Relaxed crystal structures

SnMo6S8 (R-3), relaxed in r2SCAN+rVV10:
{"group": "R-3", "cell": {"a": 9.181, "c": 11.395}, "sites": [["Sn", "3a", 0, 0, 0], ["Mo", "18f", 0.0144, 0.1737, 0.4022], ["S", "6c", 0, 0, 0.241], ["S", "18f", 0.0057, 0.3754, 0.2506]]}

SnTeS4 (P2/m), relaxed in r2SCAN+rVV10:
{"group": "P2/m", "cell": {"a": 6.479, "b": 3.724, "c": 5.955, "beta": 89.96}, "sites": [["Sn", "1a", 0, 0, 0], ["Te", "1e", 0.5, 0.5, 0], ["S", "2m", 0.3214, 0, 0.2563], ["S", "2n", 0.8439, 0.5, 0.2487]]}

Cu3SnS8 (R-3), relaxed in r2SCAN+rVV10:
{"group": "R-3", "cell": {"a": 8.327, "c": 10.386}, "sites": [["Sn", "3a", 0, 0, 0], ["Cu", "9e", 0.5, 0, 0], ["S", "6c", 0, 0, 0.4007], ["S", "18f", 0.2503, 0.9706, 0.8589]]}

SnTeS4 (P2/c), relaxed in r2SCAN+rVV10:
{"group": "P2/c", "cell": {"a": 5.969, "b": 7.479, "c": 6.455, "beta": 89.82}, "sites": [["Te", "2e", 0, 0.1262, 0.25], ["Sn", "2e", 0, 0.6233, 0.25], ["S", "4g", 0.2553, 0.1357, 0.5891], ["S", "4g", 0.2478, 0.6173, 0.5767]]}

SnTeS4 (P2/c), relaxed in r2SCAN:
{"group": "P2/c", "cell": {"a": 6.264, "b": 7.512, "c": 6.48, "beta": 89.82}, "sites": [["Te", "2e", 0, 0.1261, 0.25], ["Sn", "2e", 0, 0.6229, 0.25], ["S", "4g", 0.2422, 0.1358, 0.5895], ["S", "4g", 0.2356, 0.6171, 0.5763]]}

Sn3Te2S10 (C2/m), relaxed in r2SCAN+rVV10:
{"group": "C2/m", "cell": {"a": 6.448, "b": 18.568, "c": 5.977, "beta": 90.06}, "sites": [["Sn", "2a", 0, 0, 0], ["Sn", "4g", 0, 0.1997, 0], ["Te", "4g", 0, 0.3993, 0], ["S", "4i", 0.3225, 0, 0.2557], ["S", "8j", 0.3276, 0.204, 0.2485], ["S", "8j", 0.345, 0.4001, 0.2486]]}

Sn3Te2S10 (P-1), relaxed in r2SCAN+rVV10:
{"group": "P-1", "cell": {"a": 6.458, "b": 9.862, "c": 5.981, "alpha": 89.61, "beta": 89.79, "gamma": 70.96}, "sites": [["Sn", "1a", 0, 0, 0], ["Te", "2i", 0.8016, 0.3988, 0.0101], ["Sn", "2i", 0.6051, 0.804, 0.007], ["S", "2i", 0.3332, -0.0031, 0.2428], ["S", "2i", 0.1295, 0.3806, 0.2529], ["S", "2i", 0.5603, 0.6014, 0.2568], ["S", "2i", 0.7227, 0.2019, 0.2443], ["S", "2i", 0.9211, 0.8171, 0.2514]]}

Pd2Sn2S15 (P1), relaxed in r2SCAN+rVV10:
{"group": "P1", "cell": {"a": 9.451, "b": 6.197, "c": 10.74, "alpha": 80.31, "beta": 94.68, "gamma": 48.96}, "sites": [["Pd", "1a", 0.125, 0.125, 0], ["Pd", "1a", 0.8807, 0.8698, 0], ["Sn", "1a", 0.6265, 0.6236, 0.0028], ["Sn", "1a", 0.379, 0.3722, 0.0001], ["S", "1a", 0.1622, 0.3713, 0.128], ["S", "1a", 0.0643, 0.9017, 0.8702], ["S", "1a", 0.8412, 0.6214, 0.8736], ["S", "1a", 0.9436, 0.0906, 0.1289], ["S", "1a", 0.6971, 0.8605, 0.1396], ["S", "1a", 0.5914, 0.356, 0.8624], ["S", "1a", 0.3099, 0.1366, 0.8624], ["S", "1a", 0.4148, 0.6405, 0.1401], ["S", "1a", 0.9247, 0.2455, 0.4573], ["S", "1a", 0.1971, -0.0194, 0.5798], ["S", "1a", 0.3972, -0.1485, 0.4713], ["S", "1a", 0.3897, 0.1953, 0.4167], ["S", "1a", 0.5512, 0.1613, 0.5718], ["S", "1a", 0.8413, 0.8214, 0.5766], ["S", "1a", 0.8908, -0.034, 0.4152]]}

Pd2SnS12 (P1), relaxed in r2SCAN+rVV10:
{"group": "P1", "cell": {"a": 6.135, "b": 6.153, "c": 10.876, "alpha": 87.02, "beta": 84.98, "gamma": 119.83}, "sites": [["Sn", "1a", 0, 0, 0], ["Pd", "1a", 0.3341, 0.6665, -0.0006], ["Pd", "1a", 0.6673, 0.3337, 0.0005], ["S", "1a", 0.3219, 0.9714, 0.1231], ["S", "1a", 0.9694, 0.3278, 0.1238], ["S", "1a", 0.6138, 0.6188, 0.1237], ["S", "1a", 0.6792, 0.0296, 0.8766], ["S", "1a", 0.0329, 0.6725, 0.8763], ["S", "1a", 0.3861, 0.3797, 0.8768], ["S", "1a", 0.0752, 0.1534, 0.5922], ["S", "1a", 0.2355, 0.2465, 0.408], ["S", "1a", 0.5689, 0.2436, 0.4027], ["S", "1a", 0.4649, 0.8675, 0.4084], ["S", "1a", 0.4687, 0.7713, 0.5926], ["S", "1a", 0.8051, 0.7771, 0.6008]]}

Pd2SnS12 (P-1), relaxed in r2SCAN+rVV10:
{"group": "P-1", "cell": {"a": 6.141, "b": 6.162, "c": 21.172, "alpha": 89.41, "beta": 90.13, "gamma": 119.84}, "sites": [["Sn", "2i", 0.6661, 0.8285, 0.1317], ["Pd", "2i", -0.0002, 0.4947, 0.1309], ["Pd", "2i", 0.3332, 0.1617, 0.1319], ["S", "2i", 0.0193, 0.8235, 0.194], ["S", "2i", 0.668, 0.181, 0.1943], ["S", "2i", 0.3109, 0.472, 0.1943], ["S", "2i", 0.3139, 0.8327, 0.0688], ["S", "2i", 0.6645, 0.476, 0.0689], ["S", "2i", 0.0215, 0.1834, 0.0688], ["S", "2i", 0.8914, 0.1114, 0.4311], ["S", "2i", 0.0022, 0.1529, 0.3375], ["S", "2i", 0.3365, 0.1532, 0.3365], ["S", "2i", 0.239, 0.7801, 0.3399], ["S", "2i", 0.287, 0.7234, 0.434], ["S", "2i", 0.6284, 0.7379, 0.4408]]}

Pd2SnS12 (P-1), relaxed in r2SCAN+rVV10:
{"group": "P-1", "cell": {"a": 6.166, "b": 6.184, "c": 10.793, "alpha": 81.23, "beta": 87.21, "gamma": 120.67}, "sites": [["Sn", "1a", 0, 0, 0], ["Pd", "2i", 0.3327, 0.6663, -0.0001], ["S", "2i", 0.3174, 0.9453, 0.125], ["S", "2i", 0.9598, 0.3, 0.1266], ["S", "2i", 0.6083, 0.5931, 0.1262], ["S", "2i", 0.3413, 0.1144, 0.4303], ["S", "2i", 0.208, 0.3621, 0.4213], ["S", "2i", 0.9733, 0.2233, 0.594]]}
